Relaxed structures from a DFT study of these cases:
- HfCl4 adsorbed on a full inhibitor layer of C6H6 (bound by C6H6 → C6H6*; 2.5 per nm²) on bare Ru(0001)
- the reaction HfCl4 → HfCl3* + Cl* at a full inhibitor layer of C6H6 (bound by C6H6 → C6H6*; 2.5 per nm²) on bare Ru(0001)
- HfCl4 adsorbed on a full inhibitor layer of C6H6 (bound by C6H6 → C6H6*; 2.5 per nm²), less one molecule per cell, on bare Ru(0001)
- the reaction HfCl4 → HfCl3* + Cl* at a full inhibitor layer of C6H6 (bound by C6H6 → C6H6*; 2.5 per nm²), less one molecule per cell, on bare Ru(0001)

They can include metastable forms and reference structures, such as a clean host or a free molecule. Learned potentials proposed many of the starting structures, and made any amorphous part.

A slab (C24Cl4H24HfRu100), relaxed in r2SCAN+rVV10 with the first 50 atoms held:
153
Lattice="13.485 0 0 -6.7425 11.6784 0 0 0 27.5" pbc="T T F"
Ru 0 1.557 6
Ru 2.697 1.557 6
Ru 5.394 1.557 6
Ru 8.091 1.557 6
Ru 10.788 1.557 6
Ru -1.349 3.893 6
Ru 1.348 3.893 6
Ru 4.045 3.893 6
Ru 6.742 3.893 6
Ru 9.439 3.893 6
Ru -2.697 6.229 6
Ru 0 6.229 6
Ru 2.697 6.229 6
Ru 5.394 6.229 6
Ru 8.091 6.229 6
Ru -4.046 8.564 6
Ru -1.349 8.564 6
Ru 1.348 8.564 6
Ru 4.045 8.564 6
Ru 6.742 8.564 6
Ru -5.394 10.9 6
Ru -2.697 10.9 6
Ru 0 10.9 6
Ru 2.697 10.9 6
Ru 5.394 10.9 6
Ru 1.348 0.779 8.126
Ru 4.045 0.779 8.126
Ru 6.742 0.779 8.126
Ru 9.439 0.779 8.126
Ru 12.136 0.779 8.126
Ru 0 3.114 8.126
Ru 2.697 3.114 8.126
Ru 5.394 3.114 8.126
Ru 8.091 3.114 8.126
Ru 10.788 3.114 8.126
Ru -1.349 5.45 8.126
Ru 1.348 5.45 8.126
Ru 4.045 5.45 8.126
Ru 6.742 5.45 8.126
Ru 9.439 5.45 8.126
Ru -2.697 7.786 8.126
Ru 0 7.786 8.126
Ru 2.697 7.786 8.126
Ru 5.394 7.786 8.126
Ru 8.091 7.786 8.126
Ru -4.046 10.121 8.126
Ru -1.349 10.121 8.126
Ru 1.348 10.121 8.126
Ru 4.045 10.121 8.126
Ru 6.742 10.121 8.126
Ru 5.39 1.547 10.243
Ru 2.704 1.553 10.227
Ru 10.788 1.569 10.227
Ru -1.35 3.885 10.244
Ru 9.453 3.892 10.243
Ru -2.711 6.237 10.249
Ru 0.013 6.223 10.23
Ru 5.388 6.237 10.242
Ru -4.042 8.56 10.243
Ru -1.358 8.556 10.234
Ru 1.347 8.579 10.237
Ru 4.052 8.564 10.239
Ru 6.734 8.559 10.227
Ru -5.395 10.905 10.249
Ru -2.7 10.905 10.24
Ru 2.692 10.899 10.245
Ru 5.399 10.898 10.246
Ru -0.003 1.557 10.252
Ru 8.097 1.573 10.26
Ru 1.349 3.892 10.252
Ru 4.057 3.881 10.261
Ru 6.744 3.892 10.271
Ru 2.698 6.213 10.254
Ru 8.074 6.224 10.261
Ru 0.014 10.907 10.255
Ru 1.329 0.75 12.27
Ru 6.785 0.77 12.274
Ru 9.445 0.801 12.279
Ru 12.17 0.772 12.264
Ru 2.723 3.093 12.282
Ru 1.327 5.407 12.335
Ru 4.022 5.42 12.274
Ru -1.382 5.499 12.328
Ru 9.428 5.487 12.271
Ru 2.675 7.737 12.335
Ru -2.728 7.832 12.34
Ru 0.001 7.783 12.255
Ru 8.071 7.775 12.278
Ru -4.106 10.123 12.331
Ru -1.293 10.122 12.335
Ru 1.408 10.123 12.344
Ru 4.08 10.172 12.333
Ru 6.727 10.152 12.265
Ru 4.016 0.745 12.366
Ru 0.03 3.062 12.357
Ru 5.405 3.061 12.401
Ru 8.138 3.142 12.403
Ru 10.843 3.105 12.376
Ru 6.699 5.468 12.401
Ru 5.378 7.826 12.364
C -1.915 3.52 14.434
C -1.877 4.983 14.427
C 0.652 5.073 14.411
C -0.658 5.721 14.423
C 3.415 7.565 14.45
C 4.713 8.242 14.43
C -2.748 8.628 14.419
C 2.12 9.727 14.417
C -2.753 11.617 14.427
C 6.246 2.544 14.485
C 7.681 2.781 14.515
C -0.596 2.879 14.524
C 0.626 3.619 14.464
C 5.33 3.633 14.516
C 8.166 4.119 14.485
C 5.841 4.993 14.486
C 7.243 5.242 14.511
C 2.182 8.272 14.46
C -3.982 9.409 14.456
C -1.517 9.411 14.456
C 4.641 9.701 14.465
C 3.409 10.407 14.456
C -3.981 10.829 14.459
C -1.519 10.832 14.45
H -0.554 1.804 14.723
H 1.541 3.114 14.757
H -2.759 5.512 14.779
H 3.384 6.534 14.789
H -0.703 6.744 14.783
H 1.304 7.741 14.815
H -4.89 8.901 14.776
H -0.616 8.918 14.81
H 5.527 10.24 14.794
H -4.887 11.334 14.78
H -0.611 11.318 14.796
H 3.418 11.447 14.768
H 5.897 1.591 14.854
H 8.314 2.002 14.929
H 4.339 3.474 14.928
H 9.164 4.295 14.86
H 5.19 5.77 14.858
H 7.602 6.18 14.922
H 3.973 0.844 15.036
H 10.787 3.058 15.035
H 1.434 5.552 15.001
H -2.752 7.706 15.001
H 5.501 7.802 15.044
H 1.317 10.197 14.989
Cl 1.651 1.464 16.842
Cl 11.207 1.068 16.877
Hf -0.421 2.376 17.411
Cl -0.652 4.681 17.529
Cl -0.354 1.928 19.669

A slab (C24Cl4H24HfRu100), relaxed in r2SCAN+rVV10 with the first 50 atoms held:
153
Lattice="13.485 0 0 -6.7425 11.6784 0 0 0 27.5" pbc="T T F"
Ru 0 1.557 6
Ru 2.697 1.557 6
Ru 5.394 1.557 6
Ru 8.091 1.557 6
Ru 10.788 1.557 6
Ru -1.349 3.893 6
Ru 1.348 3.893 6
Ru 4.045 3.893 6
Ru 6.742 3.893 6
Ru 9.439 3.893 6
Ru -2.697 6.229 6
Ru 0 6.229 6
Ru 2.697 6.229 6
Ru 5.394 6.229 6
Ru 8.091 6.229 6
Ru -4.046 8.564 6
Ru -1.349 8.564 6
Ru 1.348 8.564 6
Ru 4.045 8.564 6
Ru 6.742 8.564 6
Ru -5.394 10.9 6
Ru -2.697 10.9 6
Ru 0 10.9 6
Ru 2.697 10.9 6
Ru 5.394 10.9 6
Ru 1.348 0.779 8.126
Ru 4.045 0.779 8.126
Ru 6.742 0.779 8.126
Ru 9.439 0.779 8.126
Ru 12.136 0.779 8.126
Ru 0 3.114 8.126
Ru 2.697 3.114 8.126
Ru 5.394 3.114 8.126
Ru 8.091 3.114 8.126
Ru 10.788 3.114 8.126
Ru -1.349 5.45 8.126
Ru 1.348 5.45 8.126
Ru 4.045 5.45 8.126
Ru 6.742 5.45 8.126
Ru 9.439 5.45 8.126
Ru -2.697 7.786 8.126
Ru 0 7.786 8.126
Ru 2.697 7.786 8.126
Ru 5.394 7.786 8.126
Ru 8.091 7.786 8.126
Ru -4.046 10.121 8.126
Ru -1.349 10.121 8.126
Ru 1.348 10.121 8.126
Ru 4.045 10.121 8.126
Ru 6.742 10.121 8.126
Ru 5.392 1.546 10.245
Ru 2.701 1.552 10.224
Ru 10.79 1.568 10.228
Ru -1.351 3.889 10.239
Ru 1.35 3.898 10.248
Ru 9.453 3.895 10.245
Ru 0.012 6.223 10.236
Ru 5.384 6.239 10.243
Ru -1.359 8.553 10.233
Ru 1.345 8.578 10.235
Ru 4.05 8.565 10.237
Ru 6.734 8.562 10.226
Ru -2.705 10.9 10.24
Ru 0.017 10.907 10.25
Ru 2.693 10.898 10.245
Ru -0.001 1.554 10.252
Ru 8.097 1.573 10.263
Ru 4.057 3.882 10.263
Ru 6.743 3.891 10.258
Ru -2.71 6.238 10.254
Ru 2.696 6.211 10.253
Ru 8.077 6.225 10.262
Ru -4.041 8.563 10.254
Ru -5.393 10.901 10.258
Ru 5.401 10.898 10.25
Ru 1.334 0.75 12.27
Ru 6.787 0.767 12.277
Ru 9.445 0.798 12.279
Ru 12.176 0.775 12.269
Ru 0.034 3.058 12.339
Ru 2.717 3.097 12.277
Ru 1.324 5.396 12.347
Ru 4.02 5.42 12.279
Ru -1.377 5.497 12.341
Ru 9.428 5.491 12.279
Ru 2.67 7.735 12.336
Ru -0.001 7.783 12.256
Ru 8.067 7.771 12.279
Ru -1.283 10.121 12.326
Ru 1.413 10.124 12.345
Ru 6.729 10.148 12.274
Ru 4.081 10.174 12.332
Ru 4.029 0.744 12.352
Ru 5.405 3.059 12.386
Ru 8.137 3.143 12.385
Ru 10.837 3.113 12.364
Ru 6.695 5.471 12.372
Ru -2.732 7.836 12.354
Ru 5.372 7.824 12.362
Ru -4.105 10.116 12.361
C 4.099 0.029 14.421
C -1.986 3.495 14.435
C 0.636 4.935 14.424
C 4.703 8.205 14.429
C -2.721 8.711 14.425
C -1.469 9.458 14.436
C 2.141 9.754 14.421
C -1.434 10.881 14.417
C 6.337 2.534 14.471
C -0.705 2.795 14.466
C 7.747 2.874 14.51
C 0.543 3.476 14.467
C 5.336 3.545 14.506
C 8.124 4.247 14.463
C 5.743 4.936 14.455
C -1.888 4.956 14.455
C 7.121 5.293 14.492
C -0.641 5.64 14.46
C 3.388 7.561 14.451
C 2.172 8.296 14.457
C -3.936 9.533 14.528
C 4.663 9.664 14.451
C 3.45 10.404 14.459
C -3.894 10.964 14.466
H -4.89 9.036 14.725
H 6.065 1.552 14.829
H -0.711 1.755 14.788
H 1.422 2.926 14.799
H 9.112 4.508 14.817
H -2.743 5.521 14.814
H 5.03 5.671 14.801
H 3.326 6.535 14.802
H -0.64 6.665 14.819
H 1.284 7.781 14.812
H -0.584 8.945 14.799
H 5.566 10.179 14.765
H -0.51 11.335 14.764
H 3.488 11.44 14.791
H -4.786 11.509 14.761
H 8.432 2.147 14.932
H 4.361 3.315 14.922
H 7.406 6.255 14.897
H 4.123 0.926 15.039
H 10.712 3.054 15.049
H 1.445 5.377 15.008
H -2.726 7.775 14.983
H 1.356 10.233 15.008
H 5.478 7.754 15.052
Cl 7.17 10.678 16.797
Cl 8.952 7.128 16.884
Hf -4.437 9.412 17.375
Cl -2.36 10.431 17.523
Cl -4.879 9.252 19.634

A slab (C24H24Ru100), relaxed in r2SCAN+rVV10 with the first 50 atoms held:
148
Lattice="13.485 0 0 -6.7425 11.6784 0 0 0 22.5" pbc="T T F"
Ru 0 1.557 6
Ru 2.697 1.557 6
Ru 5.394 1.557 6
Ru 8.091 1.557 6
Ru 10.788 1.557 6
Ru -1.349 3.893 6
Ru 1.348 3.893 6
Ru 4.045 3.893 6
Ru 6.742 3.893 6
Ru 9.439 3.893 6
Ru -2.697 6.229 6
Ru 0 6.229 6
Ru 2.697 6.229 6
Ru 5.394 6.229 6
Ru 8.091 6.229 6
Ru -4.046 8.564 6
Ru -1.349 8.564 6
Ru 1.348 8.564 6
Ru 4.045 8.564 6
Ru 6.742 8.564 6
Ru -5.394 10.9 6
Ru -2.697 10.9 6
Ru 0 10.9 6
Ru 2.697 10.9 6
Ru 5.394 10.9 6
Ru 1.348 0.779 8.126
Ru 4.045 0.779 8.126
Ru 6.742 0.779 8.126
Ru 9.439 0.779 8.126
Ru 12.136 0.779 8.126
Ru 0 3.114 8.126
Ru 2.697 3.114 8.126
Ru 5.394 3.114 8.126
Ru 8.091 3.114 8.126
Ru 10.788 3.114 8.126
Ru -1.349 5.45 8.126
Ru 1.348 5.45 8.126
Ru 4.045 5.45 8.126
Ru 6.742 5.45 8.126
Ru 9.439 5.45 8.126
Ru -2.697 7.786 8.126
Ru 0 7.786 8.126
Ru 2.697 7.786 8.126
Ru 5.394 7.786 8.126
Ru 8.091 7.786 8.126
Ru -4.046 10.121 8.126
Ru -1.349 10.121 8.126
Ru 1.348 10.121 8.126
Ru 4.045 10.121 8.126
Ru 6.742 10.121 8.126
Ru 5.39 1.546 10.243
Ru -0.003 1.556 10.25
Ru 2.704 1.553 10.225
Ru 10.787 1.567 10.227
Ru -1.35 3.888 10.239
Ru 1.35 3.898 10.246
Ru 9.451 3.893 10.242
Ru 0.012 6.222 10.235
Ru 5.387 6.237 10.242
Ru -4.04 8.561 10.246
Ru -1.358 8.556 10.235
Ru 1.346 8.578 10.236
Ru 4.051 8.566 10.238
Ru 6.734 8.559 10.227
Ru -5.394 10.903 10.249
Ru -2.7 10.903 10.239
Ru 2.693 10.897 10.247
Ru 5.398 10.898 10.249
Ru 8.096 1.573 10.26
Ru 4.058 3.882 10.262
Ru 6.743 3.892 10.268
Ru -2.709 6.236 10.254
Ru 2.697 6.212 10.255
Ru 8.075 6.224 10.261
Ru 0.015 10.906 10.255
Ru 1.332 0.748 12.266
Ru 6.785 0.77 12.273
Ru 9.442 0.799 12.278
Ru 12.174 0.776 12.265
Ru 0.034 3.058 12.339
Ru 2.719 3.096 12.277
Ru 1.322 5.399 12.345
Ru 4.023 5.419 12.274
Ru -1.377 5.494 12.339
Ru 9.426 5.486 12.273
Ru 2.673 7.736 12.338
Ru -2.727 7.832 12.345
Ru 0.001 7.784 12.255
Ru 8.072 7.775 12.278
Ru -4.107 10.123 12.34
Ru -1.291 10.122 12.337
Ru 1.411 10.122 12.348
Ru 4.082 10.176 12.342
Ru 6.728 10.15 12.266
Ru 4.018 0.743 12.365
Ru 5.406 3.06 12.398
Ru 8.136 3.144 12.398
Ru 10.838 3.108 12.364
Ru 6.696 5.469 12.398
Ru 5.376 7.825 12.361
C -1.963 3.475 14.429
C -1.887 4.938 14.448
C 0.638 4.957 14.421
C 3.413 7.561 14.447
C 4.72 8.222 14.428
C -2.757 8.642 14.422
C 2.141 9.74 14.423
C -1.509 10.836 14.446
C -2.737 11.634 14.428
C 6.257 2.542 14.48
C -0.669 2.797 14.465
C 7.688 2.795 14.511
C 0.567 3.497 14.465
C 5.329 3.62 14.513
C 8.157 4.139 14.481
C 5.824 4.986 14.482
C 7.222 5.251 14.51
C -0.651 5.642 14.457
C 2.188 8.282 14.461
C -3.985 9.434 14.465
C -1.519 9.414 14.456
C 4.665 9.682 14.464
C 3.442 10.406 14.469
C -3.972 10.855 14.467
H 5.921 1.582 14.845
H -0.66 1.756 14.783
H 1.458 2.96 14.786
H 9.156 4.327 14.847
H -2.758 5.489 14.792
H 5.162 5.756 14.849
H 3.368 6.53 14.787
H -0.666 6.668 14.812
H 1.305 7.758 14.813
H -4.896 8.932 14.787
H -0.622 8.913 14.808
H 5.563 10.207 14.783
H -0.596 11.314 14.79
H -4.876 11.368 14.789
H 3.465 11.445 14.794
H 8.33 2.021 14.919
H 4.337 3.451 14.92
H 7.572 6.194 14.918
H 4.002 0.858 15.043
H 10.744 3.019 15.043
H 1.443 5.412 15.001
H -2.766 7.718 15.002
H 5.501 7.774 15.045
H 1.344 10.214 14.999

A slab (C24Cl4H24HfRu100), relaxed in r2SCAN+rVV10 with the first 50 atoms held:
153
Lattice="13.485 0 0 -6.7425 11.6784 0 0 0 27.5" pbc="T T F"
Ru 0 1.557 6
Ru 2.697 1.557 6
Ru 5.394 1.557 6
Ru 8.091 1.557 6
Ru 10.788 1.557 6
Ru -1.349 3.893 6
Ru 1.348 3.893 6
Ru 4.045 3.893 6
Ru 6.742 3.893 6
Ru 9.439 3.893 6
Ru -2.697 6.229 6
Ru 0 6.229 6
Ru 2.697 6.229 6
Ru 5.394 6.229 6
Ru 8.091 6.229 6
Ru -4.046 8.564 6
Ru -1.349 8.564 6
Ru 1.348 8.564 6
Ru 4.045 8.564 6
Ru 6.742 8.564 6
Ru -5.394 10.9 6
Ru -2.697 10.9 6
Ru 0 10.9 6
Ru 2.697 10.9 6
Ru 5.394 10.9 6
Ru 1.348 0.779 8.126
Ru 4.045 0.779 8.126
Ru 6.742 0.779 8.126
Ru 9.439 0.779 8.126
Ru 12.136 0.779 8.126
Ru 0 3.114 8.126
Ru 2.697 3.114 8.126
Ru 5.394 3.114 8.126
Ru 8.091 3.114 8.126
Ru 10.788 3.114 8.126
Ru -1.349 5.45 8.126
Ru 1.348 5.45 8.126
Ru 4.045 5.45 8.126
Ru 6.742 5.45 8.126
Ru 9.439 5.45 8.126
Ru -2.697 7.786 8.126
Ru 0 7.786 8.126
Ru 2.697 7.786 8.126
Ru 5.394 7.786 8.126
Ru 8.091 7.786 8.126
Ru -4.046 10.121 8.126
Ru -1.349 10.121 8.126
Ru 1.348 10.121 8.126
Ru 4.045 10.121 8.126
Ru 6.742 10.121 8.126
Ru 0.001 1.569 10.239
Ru 2.715 1.56 10.247
Ru 10.784 1.567 10.233
Ru -1.345 3.897 10.22
Ru 1.349 3.894 10.241
Ru 6.744 3.895 10.232
Ru 0.001 6.218 10.243
Ru -1.349 8.539 10.234
Ru 1.339 8.56 10.229
Ru 6.737 8.567 10.248
Ru -5.389 10.901 10.244
Ru -2.697 10.904 10.239
Ru 2.702 10.895 10.242
Ru 5.384 10.887 10.24
Ru 5.393 1.543 10.26
Ru 8.087 1.568 10.254
Ru 4.045 3.891 10.274
Ru 9.445 3.897 10.252
Ru -2.699 6.23 10.264
Ru 2.696 6.223 10.276
Ru 5.387 6.242 10.264
Ru 8.085 6.224 10.259
Ru -4.035 8.566 10.255
Ru 4.047 8.566 10.255
Ru 0.011 10.911 10.252
Ru 1.331 0.776 12.253
Ru 6.79 0.758 12.288
Ru 9.461 0.81 12.262
Ru 12.139 0.782 12.264
Ru 2.712 3.09 12.286
Ru 5.384 3.087 12.333
Ru 10.806 3.083 12.268
Ru 4.041 5.442 12.287
Ru 9.43 5.472 12.293
Ru -2.728 7.819 12.344
Ru 0.005 7.77 12.261
Ru 8.091 7.775 12.278
Ru -4.075 10.117 12.339
Ru -1.273 10.111 12.317
Ru 1.388 10.135 12.272
Ru 6.757 10.125 12.27
Ru 4.077 0.722 12.38
Ru 0.004 3.065 12.383
Ru 8.15 3.117 12.366
Ru 1.388 5.435 12.439
Ru -1.407 5.469 12.424
Ru 6.732 5.47 12.353
Ru 2.692 7.766 12.387
Ru 5.395 7.81 12.4
Ru 4.011 10.172 12.379
Cl 0.022 0.175 14.275
C 6.744 2.421 14.418
C -0.766 3.268 14.404
C 0.706 3.283 14.416
C 8.165 4.432 14.415
C -1.534 4.533 14.398
C 1.434 4.567 14.438
C 5.705 4.659 14.436
C -2.803 8.618 14.417
C -1.476 9.214 14.422
C 2.829 9.896 14.4
C 8.053 3.01 14.512
C 5.556 3.227 14.472
C 6.994 5.277 14.481
C -0.814 5.804 14.465
C 0.667 5.814 14.458
C 3.36 7.472 14.489
C 4.783 7.775 14.522
C 2.393 8.521 14.458
C 5.179 9.136 14.515
C -3.909 9.574 14.482
C 4.217 10.201 14.518
C -1.254 10.62 14.451
C -3.678 10.972 14.506
C -2.365 11.57 14.452
H 6.657 1.374 14.7
H 9.103 4.897 14.714
H 4.843 5.239 14.748
H -0.646 8.583 14.73
H 2.126 10.667 14.707
H -1.263 2.389 14.795
H 1.214 2.413 14.813
H -2.519 4.487 14.845
H 6.184 9.371 14.837
H -0.285 10.953 14.81
H 8.872 2.423 14.913
H 4.654 2.82 14.914
H 2.417 4.555 14.902
H 7.119 6.262 14.912
H 3.065 6.522 14.918
H -1.302 6.639 14.95
H 1.402 8.364 14.863
H -4.86 9.218 14.87
H 4.506 11.166 14.904
H -4.476 11.604 14.856
H 1.118 6.655 14.953
H -2.938 7.709 15.004
H 4.506 0.791 15.05
H 5.426 7.087 15.052
Hf -0.056 4.467 16.465
Cl 1.706 3.358 17.543
Cl -1.919 3.498 17.511
Cl 0.019 6.542 17.57

A slab (C24Cl4H24HfRu100), relaxed in r2SCAN+rVV10 with the first 50 atoms held:
153
Lattice="13.485 0 0 -6.7425 11.6784 0 0 0 27.5" pbc="T T F"
Ru 0 1.557 6
Ru 2.697 1.557 6
Ru 5.394 1.557 6
Ru 8.091 1.557 6
Ru 10.788 1.557 6
Ru -1.349 3.893 6
Ru 1.348 3.893 6
Ru 4.045 3.893 6
Ru 6.742 3.893 6
Ru 9.439 3.893 6
Ru -2.697 6.229 6
Ru 0 6.229 6
Ru 2.697 6.229 6
Ru 5.394 6.229 6
Ru 8.091 6.229 6
Ru -4.046 8.564 6
Ru -1.349 8.564 6
Ru 1.348 8.564 6
Ru 4.045 8.564 6
Ru 6.742 8.564 6
Ru -5.394 10.9 6
Ru -2.697 10.9 6
Ru 0 10.9 6
Ru 2.697 10.9 6
Ru 5.394 10.9 6
Ru 1.348 0.779 8.126
Ru 4.045 0.779 8.126
Ru 6.742 0.779 8.126
Ru 9.439 0.779 8.126
Ru 12.136 0.779 8.126
Ru 0 3.114 8.126
Ru 2.697 3.114 8.126
Ru 5.394 3.114 8.126
Ru 8.091 3.114 8.126
Ru 10.788 3.114 8.126
Ru -1.349 5.45 8.126
Ru 1.348 5.45 8.126
Ru 4.045 5.45 8.126
Ru 6.742 5.45 8.126
Ru 9.439 5.45 8.126
Ru -2.697 7.786 8.126
Ru 0 7.786 8.126
Ru 2.697 7.786 8.126
Ru 5.394 7.786 8.126
Ru 8.091 7.786 8.126
Ru -4.046 10.121 8.126
Ru -1.349 10.121 8.126
Ru 1.348 10.121 8.126
Ru 4.045 10.121 8.126
Ru 6.742 10.121 8.126
Ru -0.002 1.559 10.245
Ru -1.343 3.898 10.243
Ru 1.346 3.889 10.245
Ru 6.74 3.892 10.23
Ru -2.709 6.231 10.249
Ru 0.012 6.234 10.234
Ru -4.042 8.569 10.24
Ru -1.34 8.556 10.232
Ru 1.355 8.574 10.246
Ru 4.047 8.563 10.22
Ru 6.738 8.556 10.235
Ru -5.378 10.895 10.239
Ru 2.696 10.899 10.24
Ru 5.385 10.894 10.239
Ru 5.386 1.542 10.265
Ru 2.698 1.552 10.251
Ru 8.093 1.556 10.276
Ru 10.775 1.573 10.257
Ru 4.051 3.887 10.261
Ru 9.45 3.898 10.256
Ru 2.698 6.228 10.268
Ru 5.389 6.229 10.258
Ru 8.086 6.217 10.254
Ru -2.7 10.9 10.254
Ru 0.006 10.9 10.274
Ru 1.339 0.779 12.273
Ru 6.754 0.771 12.289
Ru 9.45 0.781 12.292
Ru 12.147 0.76 12.251
Ru 2.714 3.114 12.279
Ru 5.387 3.092 12.35
Ru 8.119 3.116 12.329
Ru 1.355 5.41 12.327
Ru 4.038 5.431 12.296
Ru -1.381 5.516 12.343
Ru 9.43 5.495 12.286
Ru -2.731 7.809 12.272
Ru 0.021 7.8 12.263
Ru 5.408 7.815 12.274
Ru 8.057 7.787 12.262
Ru 6.745 10.118 12.264
Ru 4.02 0.764 12.401
Ru 0.022 3.08 12.364
Ru 10.824 3.167 12.36
Ru 6.717 5.493 12.366
Ru 2.72 7.741 12.392
Ru -4.062 10.061 12.377
Ru -1.323 10.122 12.382
Ru 4.09 10.143 12.357
Ru 1.352 10.154 12.412
C -0.465 5.837 14.32
Cl 6.61 11.619 14.265
C 6.606 2.618 14.441
C 0.513 3.548 14.444
C 8.018 4.639 14.427
C 5.564 4.857 14.406
C 0.76 5.011 14.408
C -1.82 5.281 14.44
C 3.582 8.126 14.442
C -3.22 9.199 14.401
C 4.288 9.395 14.432
C 3.564 10.626 14.442
C 4.385 0.265 14.533
C -0.835 2.992 14.451
C 7.918 3.206 14.471
C 5.424 3.42 14.48
C -2.049 3.817 14.468
C 6.852 5.473 14.511
C 2.159 8.113 14.489
C 1.427 9.369 14.497
C -1.81 9.504 14.458
C -4.178 10.248 14.518
C 2.113 10.615 14.47
C -1.384 10.865 14.487
C -3.733 11.613 14.534
H -0.361 6.868 14.64
H 8.965 5.09 14.716
H 4.689 5.437 14.7
H -3.537 8.204 14.708
H 6.54 1.581 14.754
H -0.945 1.985 14.825
H 1.314 2.917 14.811
H -2.595 5.942 14.817
H 5.305 9.4 14.803
H 4.064 11.506 14.826
H 2.311 0.686 14.876
H 8.723 2.63 14.912
H 4.507 3.036 14.909
H 6.947 6.478 14.904
H 4.111 7.278 14.862
H -1.175 8.726 14.857
H -5.157 10.013 14.904
H -0.405 11.081 14.895
H 1.627 11.484 14.904
H 4.666 1.171 15.047
H 10.593 3.447 15.041
H 1.578 5.371 15.037
H 1.678 7.274 14.97
H 0.468 9.342 14.985
Hf -0.654 4.44 16.446
Cl -0.546 6.604 17.384
Cl 1.169 3.446 17.556
Cl 11.087 3.542 17.736

A slab (C24H24Ru100), relaxed in r2SCAN+rVV10 with the first 50 atoms held:
148
Lattice="13.485 0 0 -6.7425 11.6784 0 0 0 22.5" pbc="T T F"
Ru 0 1.557 6
Ru 2.697 1.557 6
Ru 5.394 1.557 6
Ru 8.091 1.557 6
Ru 10.788 1.557 6
Ru -1.349 3.893 6
Ru 1.348 3.893 6
Ru 4.045 3.893 6
Ru 6.742 3.893 6
Ru 9.439 3.893 6
Ru -2.697 6.229 6
Ru 0 6.229 6
Ru 2.697 6.229 6
Ru 5.394 6.229 6
Ru 8.091 6.229 6
Ru -4.046 8.564 6
Ru -1.349 8.564 6
Ru 1.348 8.564 6
Ru 4.045 8.564 6
Ru 6.742 8.564 6
Ru -5.394 10.9 6
Ru -2.697 10.9 6
Ru 0 10.9 6
Ru 2.697 10.9 6
Ru 5.394 10.9 6
Ru 1.348 0.779 8.126
Ru 4.045 0.779 8.126
Ru 6.742 0.779 8.126
Ru 9.439 0.779 8.126
Ru 12.136 0.779 8.126
Ru 0 3.114 8.126
Ru 2.697 3.114 8.126
Ru 5.394 3.114 8.126
Ru 8.091 3.114 8.126
Ru 10.788 3.114 8.126
Ru -1.349 5.45 8.126
Ru 1.348 5.45 8.126
Ru 4.045 5.45 8.126
Ru 6.742 5.45 8.126
Ru 9.439 5.45 8.126
Ru -2.697 7.786 8.126
Ru 0 7.786 8.126
Ru 2.697 7.786 8.126
Ru 5.394 7.786 8.126
Ru 8.091 7.786 8.126
Ru -4.046 10.121 8.126
Ru -1.349 10.121 8.126
Ru 1.348 10.121 8.126
Ru 4.045 10.121 8.126
Ru 6.742 10.121 8.126
Ru 2.695 1.557 10.221
Ru 10.786 1.565 10.242
Ru -1.347 3.894 10.239
Ru 1.35 3.904 10.244
Ru 6.741 3.893 10.24
Ru 9.454 3.897 10.246
Ru 0.015 6.235 10.244
Ru 5.387 6.23 10.249
Ru -4.041 8.564 10.242
Ru -1.344 8.561 10.238
Ru 1.353 8.575 10.249
Ru 4.044 8.569 10.226
Ru 6.736 8.56 10.223
Ru -5.388 10.9 10.241
Ru -2.701 10.895 10.245
Ru 2.697 10.897 10.242
Ru -0.002 1.547 10.252
Ru 5.392 1.546 10.255
Ru 8.097 1.561 10.271
Ru 4.057 3.893 10.254
Ru -2.708 6.229 10.263
Ru 2.694 6.229 10.271
Ru 8.082 6.215 10.251
Ru 0 10.898 10.279
Ru 5.391 10.896 10.259
Ru 1.34 0.752 12.281
Ru 4.015 0.778 12.345
Ru 6.752 0.781 12.281
Ru 9.452 0.783 12.286
Ru 12.179 0.759 12.272
Ru 0.041 3.05 12.334
Ru 2.714 3.125 12.267
Ru 8.134 3.123 12.348
Ru 1.328 5.407 12.349
Ru 4.039 5.435 12.287
Ru -1.374 5.495 12.343
Ru 9.433 5.481 12.286
Ru -2.723 7.797 12.278
Ru 0.01 7.796 12.27
Ru 5.415 7.816 12.271
Ru 8.049 7.773 12.26
Ru 6.738 10.121 12.266
Ru 5.395 3.083 12.367
Ru 10.843 3.128 12.361
Ru 6.701 5.481 12.372
Ru 2.708 7.747 12.402
Ru -4.099 10.056 12.376
Ru -1.362 10.126 12.405
Ru 1.335 10.162 12.415
Ru 4.105 10.157 12.385
C 6.477 2.566 14.441
C -1.98 3.547 14.433
C 8.117 4.414 14.43
C 0.696 4.892 14.423
C 5.694 4.915 14.441
C -3.429 9.226 14.42
C 3.54 10.677 14.448
C -4.023 11.623 14.387
C 4.105 0.33 14.459
C -0.723 2.802 14.451
C 7.853 3.01 14.481
C 0.551 3.437 14.456
C 5.395 3.497 14.489
C -1.823 5.006 14.466
C 7.043 5.379 14.503
C -0.551 5.641 14.461
C 2.111 8.163 14.488
C 3.537 8.171 14.459
C 1.381 9.424 14.489
C 4.257 9.438 14.455
C -2.019 9.572 14.482
C -4.424 10.25 14.489
C 2.081 10.67 14.461
C -1.633 10.945 14.494
H 1.967 0.693 14.649
H 9.101 4.75 14.739
H -3.717 8.222 14.725
H 6.291 1.548 14.764
H -0.765 1.761 14.766
H 1.41 2.865 14.801
H -2.65 5.603 14.835
H 4.906 5.587 14.765
H -0.507 6.674 14.798
H 5.27 9.436 14.844
H -5.43 10.018 14.822
H 4.041 11.558 14.837
H 8.595 2.345 14.912
H 4.442 3.205 14.916
H 7.258 6.363 14.904
H 1.618 7.311 14.94
H 4.056 7.318 14.879
H -1.361 8.826 14.911
H -0.672 11.188 14.935
H 1.588 11.54 14.887
H 4.323 1.24 15.005
H 1.533 5.293 14.996
H 0.405 9.412 14.953
H 10.71 3.136 15.058
